Relaxed structures from a DFT study of perovskite SrSnO3; (001) film at +1% biaxial strain

They can include metastable forms, forms that only their symmetry keeps from distorting, and reference structures, such as a clean host or a free molecule. Many lattices were held, and may come from another functional. Learned potentials proposed many of the starting structures, and made any amorphous part.

A crystal, started in the perovskite structure (SrSnO3), loosely relaxed in PBEsol while clamped as a (001) film:
{"group": "P2_1/m", "cell": {"a": 5.71, "b": 8.169, "c": 5.746, "beta": 90.97}, "sites": [["O", "2e", 0.0719, 0.25, 0.0212], ["O", "2e", 0.4281, 0.25, 0.5142], ["O", "4f", 0.2118, 0.5407, 0.2873], ["O", "4f", 0.2877, 0.5363, 0.787], ["Sn", "2a", 0, 0, 0], ["Sn", "2d", 0.5, 0, 0.5], ["Sr", "2e", 0.008, 0.75, 0.5329], ["Sr", "2e", 0.493, 0.75, 0.0336]]}

A crystal, started in the perovskite structure (SrSnO3), relaxed in PBEsol while clamped as a (001) film:
{"group": "Pnma", "cell": {"a": 5.777, "b": 8.021, "c": 5.777}, "sites": [["O", "4c", 0.0194, 0.25, 0.4228], ["O", "8d", 0.2174, 0.0402, 0.7832], ["Sn", "4b", 0, 0, 0.5], ["Sr", "4c", 0.0318, 0.75, 0.007]]}

A crystal, started in the perovskite structure (SrSnO3), relaxed in r2SCAN+rVV10 while clamped as a (001) film:
{"group": "Pnma", "cell": {"a": 5.767, "b": 8.011, "c": 5.767}, "sites": [["O", "4c", 0.0145, 0.25, 0.4288], ["O", "8d", 0.2211, 0.0369, 0.7793], ["Sn", "4b", 0, 0, 0.5], ["Sr", "4c", 0.026, 0.75, 0.0055]]}

A crystal, started in the perovskite structure (SrSnO3), relaxed in LDA while clamped as a (001) film:
{"group": "Pnma", "cell": {"a": 5.722, "b": 7.943, "c": 5.722}, "sites": [["O", "4c", 0.0195, 0.25, 0.4221], ["O", "8d", 0.2173, 0.0406, 0.7833], ["Sn", "4b", 0, 0, 0.5], ["Sr", "4c", 0.0324, 0.75, 0.0072]]}
